Relaxed structures from a DFT study of a vacancy of O at the 180° domain wall on (100) in tetragonal PbTiO3

They can include metastable forms and reference structures, such as a clean host or a free molecule. Learned potentials proposed many of the starting structures, and made any amorphous part.

The defect with the wall at one place (O242Pb81Ti81, charge +2), relaxed in r2SCAN+rVV10:
404
Lattice="12.3987 0 0 0 11.7158 0 0.0004 0.0001 35.1343" pbc="T T T"
Pb 4.098 0.196 0.02
Pb 8.231 0.196 0.02
Pb 12.363 0.195 0.021
O 2.06 1.874 0
O 6.193 1.874 0.001
O 10.326 1.874 0.001
Pb 4.099 4.101 0.019
Pb 8.23 4.101 0.02
Pb 12.363 4.101 0.021
O 2.059 5.779 0
O 6.192 5.779 0.001
O 10.326 5.779 0.001
Pb 4.098 8.007 0.021
Pb 8.231 8.007 0.019
Pb 12.362 8.007 0.021
O 2.06 9.684 0
O 6.192 9.684 0.001
O 10.326 9.684 0.001
O 0.087 1.927 1.918
O 4.22 1.927 1.918
O 8.353 1.927 1.918
Ti 1.897 2.013 1.95
Ti 6.03 2.013 1.95
Ti 10.162 2.013 1.95
O 0.087 5.832 1.918
O 4.22 5.832 1.918
O 8.353 5.832 1.918
Ti 1.897 5.918 1.95
Ti 6.03 5.918 1.95
Ti 10.162 5.918 1.95
O 0.087 9.737 1.919
O 4.22 9.737 1.919
O 8.353 9.737 1.919
O 2.162 3.886 1.961
O 6.295 3.886 1.961
O 10.428 3.886 1.961
O 2.162 7.792 1.961
O 6.295 7.791 1.961
O 10.428 7.792 1.961
Ti 1.897 9.824 1.951
Ti 6.03 9.824 1.95
Ti 10.162 9.823 1.95
O 2.162 11.697 1.961
O 6.295 11.697 1.961
O 10.428 11.697 1.961
Pb 3.773 0.034 3.913
Pb 7.906 0.034 3.913
Pb 12.039 0.034 3.913
O 2.189 1.932 3.905
O 6.322 1.932 3.906
O 10.455 1.932 3.906
Pb 3.773 3.94 3.913
Pb 7.906 3.94 3.913
Pb 12.039 3.94 3.912
O 2.189 5.839 3.905
O 6.322 5.838 3.905
O 10.455 5.838 3.906
Pb 3.773 7.846 3.913
Pb 7.906 7.845 3.913
Pb 12.039 7.846 3.913
O 2.189 9.743 3.906
O 6.322 9.743 3.906
O 10.455 9.743 3.906
O 0.092 1.943 5.852
O 4.226 1.943 5.853
O 8.359 1.943 5.853
Ti 1.863 1.956 5.855
Ti 5.996 1.956 5.854
Ti 10.13 1.955 5.855
O 2.186 3.898 5.856
O 6.32 3.897 5.857
O 10.453 3.897 5.858
O 0.092 5.848 5.852
O 4.226 5.848 5.853
O 8.359 5.848 5.852
Ti 1.863 5.861 5.854
Ti 5.996 5.862 5.854
Ti 10.13 5.862 5.855
O 2.186 7.803 5.858
O 6.32 7.803 5.858
O 10.453 7.803 5.859
O 0.092 9.754 5.855
Ti 1.863 9.767 5.859
O 4.226 9.753 5.855
Ti 5.997 9.767 5.857
O 8.359 9.753 5.854
Ti 10.13 9.767 5.857
O 2.187 11.708 5.858
O 6.32 11.708 5.858
O 10.453 11.708 5.859
O 2.179 1.945 7.81
O 6.315 1.944 7.81
O 10.447 1.944 7.811
Pb 3.764 3.905 7.805
Pb 7.899 3.905 7.804
Pb 12.029 3.905 7.806
O 2.179 5.848 7.81
O 6.315 5.848 7.809
O 10.447 5.848 7.811
Pb 3.762 7.815 7.808
Pb 7.898 7.813 7.808
Pb 12.029 7.813 7.809
O 2.18 9.755 7.812
O 6.316 9.754 7.812
O 10.447 9.755 7.813
Pb 3.762 11.712 7.808
Pb 7.898 11.713 7.807
Pb 12.029 11.712 7.809
O 0.084 1.948 9.765
Ti 1.853 1.947 9.755
O 4.22 1.948 9.764
Ti 5.989 1.947 9.754
O 8.353 1.946 9.765
Ti 10.123 1.944 9.757
O 2.18 3.898 9.767
O 6.316 3.897 9.765
O 10.445 3.898 9.771
O 0.084 5.847 9.765
O 4.219 5.847 9.762
O 8.353 5.848 9.764
Ti 1.853 5.854 9.754
Ti 5.989 5.855 9.753
Ti 10.123 5.856 9.757
O 2.176 7.803 9.763
O 6.313 7.803 9.765
O 10.444 7.804 9.767
O 0.082 9.756 9.772
Ti 1.853 9.759 9.769
O 4.22 9.756 9.766
Ti 5.991 9.759 9.764
O 8.352 9.755 9.768
Ti 10.123 9.758 9.766
O 2.177 11.71 9.764
O 6.314 11.708 9.765
O 10.444 11.707 9.767
O 2.175 1.945 11.716
O 6.314 1.945 11.714
O 10.441 1.941 11.72
Pb 3.754 3.901 11.69
Pb 7.9 3.903 11.684
Pb 12.022 3.902 11.694
O 2.175 5.848 11.714
O 6.312 5.846 11.713
O 10.439 5.852 11.719
Pb 3.754 7.82 11.698
Pb 7.89 7.819 11.705
Pb 12.026 7.817 11.71
O 2.179 9.756 11.719
O 6.315 9.754 11.72
O 10.436 9.754 11.729
Pb 3.753 11.704 11.7
Pb 7.891 11.703 11.703
Pb 12.026 11.702 11.713
Ti 5.996 1.968 13.648
Ti 1.847 5.846 13.649
Ti 5.993 5.842 13.646
O 0.075 1.93 13.679
O 4.218 1.929 13.684
O 8.347 1.927 13.685
Ti 1.845 1.96 13.653
Ti 10.123 1.959 13.658
O 2.164 3.899 13.665
O 6.306 3.897 13.662
O 10.427 3.897 13.672
Ti 10.117 5.845 13.656
O 0.076 5.865 13.678
O 4.216 5.865 13.684
O 8.344 5.86 13.682
O 2.185 7.801 13.667
O 6.302 7.8 13.67
O 10.454 7.803 13.684
O 0.087 9.752 13.665
Ti 1.855 9.764 13.696
O 4.208 9.751 13.688
Ti 5.982 9.765 13.684
O 8.362 9.752 13.706
Ti 10.132 9.761 13.689
O 2.183 11.709 13.671
O 6.303 11.707 13.671
O 10.452 11.703 13.685
Pb 3.816 0.115 15.532
Pb 3.806 7.744 15.517
Pb 7.902 0.086 15.569
Pb 12.018 0.054 15.597
O 2.179 1.933 15.608
O 6.305 1.929 15.61
O 10.447 1.916 15.614
Pb 3.755 3.926 15.64
Pb 7.899 3.929 15.646
O 6.303 5.843 15.61
O 2.174 5.856 15.611
O 10.448 5.861 15.613
Pb 7.874 7.773 15.578
Pb 12.016 7.769 15.573
O 6.264 9.739 15.623
Pb 12.024 3.918 15.651
O 2.125 9.739 15.652
O 10.494 9.744 15.666
O 4.191 1.94 17.562
O 8.337 1.899 17.557
O 0.054 1.977 17.557
Ti 1.863 1.972 17.562
Ti 6.002 2 17.576
Ti 10.147 1.966 17.578
O 2.12 3.889 17.56
O 6.254 3.888 17.56
O 10.345 3.887 17.555
O 0.051 5.8 17.561
O 4.178 5.833 17.567
Ti 1.861 5.904 17.558
Ti 5.996 5.906 17.571
O 8.336 5.87 17.559
Ti 10.144 5.908 17.576
O 1.986 7.837 17.573
O 6.197 7.793 17.559
O 10.412 7.846 17.557
Ti 2.36 9.786 17.582
O 4.15 9.753 17.614
Ti 6.154 9.819 17.588
O 8.186 9.752 17.569
Ti 9.969 9.781 17.578
O 10.419 11.642 17.558
O 2.008 11.663 17.562
O 6.204 11.685 17.556
O 1.777 9.751 19.448
O 1.946 1.923 19.52
O 6.093 1.905 19.525
O 10.206 1.923 19.527
Pb 0.118 3.959 19.524
Pb 4.191 3.994 19.508
Pb 8.409 3.967 19.547
O 1.943 5.823 19.519
O 6.072 5.833 19.528
O 10.208 5.834 19.524
O 6.069 9.732 19.514
O 10.213 9.732 19.491
Pb 0.224 0.065 19.583
Pb 4.339 0.112 19.628
Pb 8.401 0.135 19.64
Pb 0.222 7.807 19.607
Pb 4.371 7.812 19.633
Pb 8.411 7.786 19.664
O 3.984 1.931 21.43
O 8.109 1.941 21.434
O 12.256 1.937 21.43
O 3.981 5.849 21.427
O 8.109 5.847 21.424
O 12.254 5.854 21.426
O 1.866 7.802 21.422
O 8.11 9.748 21.431
O 3.944 9.75 21.379
O 1.87 11.704 21.435
Ti 2.189 1.977 21.474
Ti 6.312 1.994 21.487
Ti 10.469 1.968 21.476
O 1.905 3.896 21.46
O 6.029 3.896 21.47
O 10.163 3.897 21.458
Ti 6.313 5.841 21.489
Ti 2.187 5.855 21.481
Ti 10.464 5.858 21.483
O 6.017 7.799 21.451
O 10.137 7.797 21.46
O 12.233 9.749 21.451
Ti 2.163 9.774 21.467
Ti 6.327 9.78 21.483
Ti 10.453 9.776 21.451
O 6.018 11.703 21.459
O 10.143 11.708 21.463
O 1.885 1.936 23.41
O 6.011 1.94 23.418
O 10.156 1.945 23.416
O 6.012 5.849 23.417
O 10.155 5.846 23.416
O 1.885 5.857 23.408
O 1.892 9.749 23.392
O 6.003 9.749 23.41
O 10.142 9.751 23.413
Pb 0.299 0.003 23.457
Pb 4.434 0.007 23.472
Pb 8.579 0.002 23.464
Pb 0.305 3.904 23.469
Pb 4.425 3.907 23.483
Pb 8.579 3.904 23.468
Pb 0.296 7.817 23.466
Pb 4.436 7.813 23.476
Pb 8.577 7.819 23.471
O 12.252 9.753 25.35
Ti 2.208 1.945 25.39
O 3.98 1.943 25.36
Ti 6.346 1.948 25.393
O 8.116 1.947 25.363
Ti 10.482 1.948 25.391
O 12.253 1.946 25.36
O 1.891 3.898 25.351
O 6.018 3.897 25.359
O 10.159 3.897 25.361
O 8.116 5.846 25.365
O 12.252 5.848 25.36
Ti 2.208 5.856 25.393
O 3.979 5.85 25.36
Ti 6.347 5.853 25.395
Ti 10.481 5.853 25.393
O 1.887 7.805 25.355
O 6.018 7.802 25.36
O 10.158 7.802 25.36
Ti 2.209 9.759 25.391
O 3.98 9.753 25.362
Ti 6.342 9.759 25.393
O 8.112 9.754 25.363
Ti 10.481 9.76 25.38
O 1.889 11.705 25.353
O 6.019 11.707 25.359
O 10.159 11.709 25.36
O 1.895 1.942 27.317
O 6.027 1.942 27.321
O 10.164 1.942 27.32
O 1.895 5.848 27.318
O 6.027 5.847 27.321
O 10.164 5.848 27.321
O 1.895 9.753 27.316
O 6.027 9.753 27.32
O 10.164 9.753 27.317
Pb 4.443 0 27.362
Pb 0.311 3.904 27.361
Pb 4.443 3.904 27.364
Pb 8.579 3.904 27.359
Pb 0.31 7.811 27.36
Pb 4.443 7.809 27.362
Pb 8.581 7.812 27.357
Pb 0.31 11.714 27.359
Pb 8.581 11.712 27.356
O 3.991 1.941 29.276
O 8.126 1.941 29.276
O 12.259 1.941 29.275
Ti 2.22 1.954 29.297
Ti 6.355 1.954 29.297
Ti 10.488 1.954 29.296
O 1.898 3.896 29.265
O 6.031 3.895 29.267
O 10.166 3.896 29.267
O 3.991 5.846 29.276
O 8.126 5.846 29.276
O 12.259 5.846 29.275
Ti 2.22 5.86 29.298
Ti 6.355 5.86 29.297
Ti 10.488 5.86 29.296
O 1.898 7.801 29.265
O 6.031 7.801 29.267
O 10.166 7.801 29.267
Ti 2.22 9.765 29.297
O 3.991 9.752 29.275
Ti 6.354 9.765 29.296
O 8.125 9.752 29.274
Ti 10.488 9.765 29.292
O 12.259 9.752 29.273
O 1.898 11.706 29.264
O 6.031 11.706 29.267
O 10.165 11.706 29.266
O 1.904 1.929 31.225
O 6.038 1.93 31.226
O 10.171 1.929 31.226
O 1.904 5.835 31.225
O 6.038 5.835 31.226
O 10.171 5.835 31.226
O 1.905 9.741 31.224
O 6.038 9.74 31.225
O 10.171 9.741 31.225
Pb 0.317 0.034 31.257
Pb 4.45 0.034 31.256
Pb 8.584 0.033 31.254
Pb 0.317 3.939 31.257
Pb 4.45 3.939 31.256
Pb 8.584 3.939 31.255
Pb 0.316 7.845 31.257
Pb 4.451 7.844 31.256
Pb 8.584 7.845 31.254
O 4.015 1.922 33.208
O 8.148 1.923 33.209
O 12.281 1.922 33.208
Ti 2.203 2.01 33.202
Ti 6.337 2.01 33.201
Ti 10.469 2.01 33.201
O 1.945 3.883 33.163
O 6.078 3.883 33.164
O 10.211 3.883 33.163
O 4.015 5.828 33.208
O 8.148 5.828 33.209
O 12.281 5.828 33.208
Ti 2.203 5.915 33.202
Ti 6.337 5.915 33.201
Ti 10.469 5.915 33.201
O 1.945 7.789 33.163
O 6.078 7.788 33.164
O 10.211 7.788 33.164
O 4.015 9.733 33.208
O 8.148 9.733 33.208
O 12.281 9.733 33.207
Ti 2.203 9.82 33.202
Ti 6.337 9.82 33.201
Ti 10.469 9.82 33.2
O 1.945 11.694 33.163
O 6.078 11.694 33.164
O 10.211 11.694 33.164

The defect with the wall at one place (O242Pb81Ti81, charge +2), relaxed in r2SCAN+rVV10:
404
Lattice="12.3987 0 0 0 11.7158 0 0.0004 0.0001 35.1343" pbc="T T T"
Pb 4.088 0.192 0.032
Pb 8.221 0.192 0.033
Pb 12.357 0.193 0.031
O 2.068 1.873 -0.001
O 6.202 1.874 -0.001
O 10.334 1.874 -0.001
Pb 4.088 4.098 0.032
Pb 8.221 4.098 0.032
Pb 12.356 4.098 0.031
O 2.068 5.779 -0.001
O 6.202 5.779 -0.001
O 10.334 5.779 -0.001
Pb 4.088 8.004 0.032
Pb 8.222 8.003 0.033
Pb 12.357 8.004 0.031
O 2.068 9.684 -0.001
O 6.202 9.684 -0.001
O 10.334 9.684 -0.001
O 0.093 1.927 1.915
O 4.226 1.927 1.915
O 8.359 1.927 1.915
O 0.093 5.832 1.915
O 4.226 5.832 1.915
O 8.359 5.832 1.915
O 0.093 9.737 1.916
O 4.226 9.737 1.915
O 8.359 9.737 1.915
Ti 1.903 2.012 1.954
Ti 6.036 2.012 1.954
Ti 10.169 2.012 1.954
O 2.17 3.885 1.956
O 6.303 3.885 1.956
O 10.436 3.885 1.957
Ti 1.903 5.918 1.954
Ti 6.036 5.918 1.954
Ti 10.169 5.918 1.954
O 2.17 7.791 1.956
O 6.303 7.791 1.956
O 10.436 7.791 1.956
Ti 1.903 9.823 1.955
Ti 6.036 9.822 1.955
Ti 10.169 9.823 1.954
O 2.17 11.696 1.955
O 6.303 11.696 1.956
O 10.436 11.696 1.956
Pb 3.78 0.031 3.923
Pb 7.914 0.032 3.922
Pb 12.047 0.032 3.922
O 2.197 1.931 3.903
O 6.33 1.931 3.903
O 10.463 1.931 3.903
Pb 3.781 3.938 3.922
Pb 7.914 3.938 3.921
Pb 12.047 3.938 3.921
O 2.197 5.837 3.903
O 6.33 5.837 3.903
O 10.463 5.837 3.903
Pb 3.781 7.844 3.923
Pb 7.914 7.843 3.922
Pb 12.047 7.843 3.922
O 2.197 9.742 3.903
O 6.33 9.742 3.903
O 10.463 9.742 3.904
O 0.101 1.941 5.85
O 4.235 1.941 5.849
O 8.368 1.941 5.849
O 0.101 5.846 5.849
O 4.235 5.846 5.849
O 8.368 5.846 5.849
Ti 1.872 1.954 5.86
Ti 6.005 1.953 5.859
Ti 10.139 1.953 5.859
O 2.196 3.896 5.852
O 6.329 3.896 5.853
O 10.462 3.896 5.854
Ti 1.872 5.859 5.859
Ti 6.005 5.859 5.859
Ti 10.139 5.859 5.859
O 2.196 7.801 5.853
O 6.329 7.801 5.853
O 10.462 7.801 5.855
O 0.101 9.751 5.852
Ti 1.872 9.764 5.864
O 4.235 9.751 5.851
Ti 6.006 9.764 5.862
O 8.368 9.751 5.851
Ti 10.139 9.764 5.862
O 2.196 11.706 5.853
O 6.329 11.706 5.854
O 10.462 11.706 5.855
O 2.191 1.942 7.807
O 6.326 1.941 7.807
O 10.457 1.941 7.809
Pb 3.776 3.902 7.813
Pb 7.909 3.902 7.813
Pb 12.04 3.901 7.814
O 2.191 5.846 7.807
O 6.326 5.847 7.807
O 10.457 5.846 7.809
Pb 3.773 7.811 7.816
Pb 7.908 7.809 7.816
Pb 12.04 7.81 7.816
O 2.191 9.752 7.809
O 6.326 9.752 7.809
O 10.457 9.752 7.811
Pb 3.773 11.709 7.816
Pb 7.909 11.71 7.816
Pb 12.04 11.709 7.816
O 0.096 1.945 9.761
Ti 1.865 1.943 9.759
O 4.232 1.944 9.759
Ti 6.001 1.942 9.759
O 8.365 1.942 9.761
Ti 10.134 1.94 9.761
O 2.192 3.895 9.76
O 6.327 3.894 9.76
O 10.457 3.895 9.767
O 0.096 5.844 9.761
Ti 1.866 5.85 9.759
O 4.231 5.844 9.759
O 8.365 5.846 9.761
Ti 6.001 5.851 9.759
Ti 10.134 5.852 9.761
O 2.188 7.799 9.758
O 6.325 7.8 9.761
O 10.457 7.801 9.763
O 0.095 9.752 9.768
Ti 1.866 9.754 9.773
O 4.232 9.752 9.761
Ti 6.003 9.754 9.767
O 8.365 9.752 9.765
Ti 10.135 9.754 9.769
O 2.189 11.706 9.758
O 6.325 11.705 9.761
O 10.457 11.704 9.763
O 2.187 1.942 11.711
O 6.325 1.942 11.712
O 10.454 1.938 11.718
Pb 3.771 3.896 11.698
Pb 7.912 3.896 11.696
Pb 12.036 3.896 11.701
O 2.188 5.844 11.71
O 6.325 5.843 11.711
O 10.454 5.848 11.717
Pb 3.767 7.811 11.707
Pb 7.905 7.81 11.714
Pb 12.042 7.809 11.716
O 2.193 9.752 11.714
O 6.327 9.751 11.718
O 10.452 9.751 11.726
Pb 3.767 11.696 11.706
Pb 7.905 11.696 11.713
Pb 12.042 11.698 11.716
O 0.092 1.929 13.673
O 4.232 1.926 13.673
O 8.362 1.93 13.673
Ti 1.862 1.953 13.655
Ti 6.008 1.955 13.652
Ti 10.133 1.952 13.661
O 2.182 3.892 13.658
O 6.322 3.892 13.66
O 10.448 3.893 13.672
Ti 1.862 5.836 13.654
Ti 6.006 5.835 13.654
Ti 10.133 5.837 13.66
O 0.092 5.856 13.672
O 4.23 5.857 13.671
O 8.362 5.853 13.671
O 2.195 7.795 13.663
O 6.319 7.796 13.666
O 10.473 7.799 13.683
O 0.101 9.751 13.656
Ti 1.868 9.753 13.7
O 4.222 9.751 13.682
Ti 5.994 9.752 13.684
O 8.385 9.751 13.691
Ti 10.151 9.752 13.688
O 2.195 11.706 13.664
O 6.321 11.704 13.666
O 10.473 11.702 13.684
Pb 3.811 0.096 15.531
Pb 3.801 7.709 15.537
Pb 7.897 0.035 15.583
Pb 12.04 0.044 15.584
O 2.195 1.934 15.61
O 6.319 1.93 15.612
O 10.472 1.92 15.617
Pb 3.755 3.901 15.647
Pb 7.897 3.901 15.641
Pb 12.041 3.898 15.647
O 2.194 5.843 15.608
O 6.319 5.844 15.61
O 10.472 5.86 15.616
Pb 12.038 7.749 15.579
Pb 7.889 7.763 15.589
O 2.131 9.745 15.644
O 6.311 9.746 15.617
O 10.513 9.748 15.667
O 2.117 7.828 17.547
Ti 1.862 1.935 17.583
O 4.217 1.913 17.566
Ti 5.991 1.947 17.58
O 8.369 1.91 17.566
Ti 10.139 1.936 17.579
O 0.092 1.95 17.568
O 2.188 3.888 17.559
O 6.315 3.888 17.556
O 10.435 3.889 17.557
O 0.089 5.827 17.565
Ti 1.86 5.88 17.582
O 4.212 5.861 17.565
Ti 5.986 5.867 17.58
O 8.372 5.862 17.565
Ti 10.14 5.865 17.579
O 6.302 7.799 17.55
O 10.497 7.843 17.558
O 4.207 9.749 17.572
O 8.249 9.747 17.57
Ti 2.392 9.768 17.588
Ti 6.114 9.769 17.595
Ti 10.006 9.756 17.578
O 2.116 11.663 17.552
O 6.3 11.688 17.554
O 10.499 11.652 17.558
O 2.179 1.922 19.514
O 6.301 1.919 19.509
O 10.45 1.91 19.508
Pb 3.745 3.93 19.535
Pb 7.888 3.933 19.533
Pb 12.027 3.927 19.533
O 2.176 5.837 19.513
O 6.304 5.834 19.507
O 10.454 5.847 19.506
O 2.101 9.726 19.474
O 6.29 9.729 19.496
O 10.501 9.738 19.456
Pb 7.904 0.071 19.603
Pb 12.035 0.065 19.591
Pb 7.888 7.781 19.595
Pb 12.026 7.779 19.597
Pb 3.829 0.132 19.662
Pb 3.803 7.732 19.662
O 2.105 3.881 21.444
O 6.25 3.881 21.444
O 10.367 3.88 21.434
O 2.123 7.778 21.448
O 6.247 7.781 21.432
O 10.399 7.785 21.423
O 8.334 9.725 21.45
O 2.121 11.688 21.442
O 6.238 11.684 21.43
O 10.392 11.685 21.424
O 0.045 1.904 21.47
O 4.19 1.902 21.467
O 8.311 1.903 21.468
Ti 1.857 2.005 21.504
Ti 6.016 2.011 21.512
Ti 10.13 2.003 21.498
O 0.045 5.839 21.473
O 4.189 5.841 21.469
O 8.317 5.839 21.469
Ti 1.853 5.885 21.508
Ti 6.006 5.888 21.514
Ti 10.13 5.889 21.502
O 0.057 9.728 21.495
O 4.179 9.72 21.458
Ti 1.867 9.806 21.468
Ti 5.994 9.802 21.494
Ti 10.143 9.802 21.477
O 1.971 1.886 23.419
O 6.105 1.883 23.419
O 10.237 1.878 23.414
O 1.971 5.784 23.424
O 6.108 5.785 23.422
O 10.236 5.794 23.418
O 1.988 9.686 23.417
O 6.107 9.691 23.413
O 10.238 9.693 23.407
Pb 0.028 0.151 23.475
Pb 4.161 0.163 23.493
Pb 8.311 0.151 23.494
Pb 0.033 4.058 23.511
Pb 4.158 4.064 23.507
Pb 8.303 4.063 23.506
Pb 0.031 7.983 23.466
Pb 4.134 7.98 23.484
Pb 8.297 7.979 23.479
O 3.971 1.933 25.325
O 8.106 1.929 25.325
O 12.237 1.931 25.325
O 3.971 5.828 25.329
O 8.105 5.833 25.33
O 12.238 5.831 25.331
O 3.975 9.741 25.331
O 8.103 9.741 25.323
O 12.239 9.742 25.323
Ti 2.164 2.001 25.39
Ti 6.301 2.002 25.392
Ti 10.433 2 25.389
O 1.883 3.885 25.361
O 6.02 3.885 25.361
O 10.154 3.887 25.354
Ti 2.164 5.911 25.392
Ti 6.299 5.913 25.39
Ti 10.433 5.912 25.388
O 1.896 7.791 25.368
O 6.024 7.792 25.367
O 10.154 7.795 25.362
Ti 2.167 9.816 25.375
Ti 6.297 9.813 25.382
Ti 10.434 9.811 25.381
O 1.891 11.699 25.361
O 6.02 11.698 25.361
O 10.152 11.697 25.356
O 1.876 1.932 27.319
O 6.011 1.931 27.319
O 10.144 1.932 27.316
O 1.876 5.834 27.321
O 6.009 5.835 27.32
O 10.142 5.836 27.317
O 1.873 9.745 27.318
O 6.01 9.744 27.317
O 10.144 9.745 27.314
Pb 0.295 0.025 27.373
Pb 4.427 0.027 27.373
Pb 8.56 0.026 27.373
Pb 0.292 3.936 27.379
Pb 4.426 3.937 27.375
Pb 8.559 3.937 27.376
Pb 0.295 7.846 27.37
Pb 4.426 7.845 27.371
Pb 8.559 7.843 27.371
O 3.98 1.937 29.27
O 8.113 1.938 29.268
O 12.245 1.938 29.271
Ti 2.207 1.96 29.299
Ti 6.34 1.96 29.299
Ti 10.472 1.96 29.3
O 1.884 3.894 29.265
O 6.018 3.894 29.263
O 10.15 3.894 29.261
O 3.98 5.842 29.27
O 8.112 5.843 29.267
O 12.245 5.842 29.27
Ti 2.207 5.867 29.299
Ti 6.34 5.867 29.299
Ti 10.473 5.867 29.299
O 1.885 7.8 29.261
O 6.018 7.8 29.261
O 10.151 7.8 29.26
O 3.98 9.749 29.266
O 8.114 9.749 29.266
O 12.245 9.748 29.268
Ti 2.207 9.771 29.295
Ti 6.341 9.771 29.297
Ti 10.472 9.771 29.298
O 1.884 11.705 29.263
O 6.018 11.705 29.262
O 10.15 11.705 29.261
O 1.898 1.927 31.224
O 6.032 1.927 31.223
O 10.164 1.928 31.222
O 1.898 5.834 31.223
O 6.031 5.834 31.223
O 10.163 5.834 31.222
O 1.898 9.738 31.222
O 6.031 9.738 31.222
O 10.164 9.738 31.221
Pb 0.309 0.036 31.267
Pb 4.443 0.036 31.267
Pb 8.575 0.036 31.269
Pb 0.309 3.942 31.268
Pb 4.443 3.942 31.267
Pb 8.575 3.942 31.268
Pb 0.31 7.848 31.267
Pb 4.443 7.848 31.267
Pb 8.575 7.847 31.268
O 4.014 1.92 33.203
O 8.147 1.92 33.202
O 12.28 1.92 33.203
Ti 2.203 2.008 33.204
Ti 6.336 2.008 33.205
Ti 10.468 2.008 33.205
O 1.945 3.882 33.159
O 6.079 3.882 33.158
O 10.211 3.882 33.158
O 4.014 5.826 33.203
O 8.147 5.826 33.202
O 12.28 5.826 33.203
Ti 2.203 5.913 33.204
Ti 6.335 5.913 33.205
Ti 10.468 5.913 33.205
O 1.945 7.787 33.159
O 6.078 7.787 33.158
O 10.211 7.787 33.158
O 4.014 9.731 33.202
O 8.147 9.731 33.202
O 12.28 9.731 33.203
Ti 2.203 9.819 33.203
Ti 6.335 9.818 33.205
Ti 10.468 9.818 33.205
O 1.945 11.692 33.16
O 6.079 11.692 33.158
O 10.211 11.692 33.158
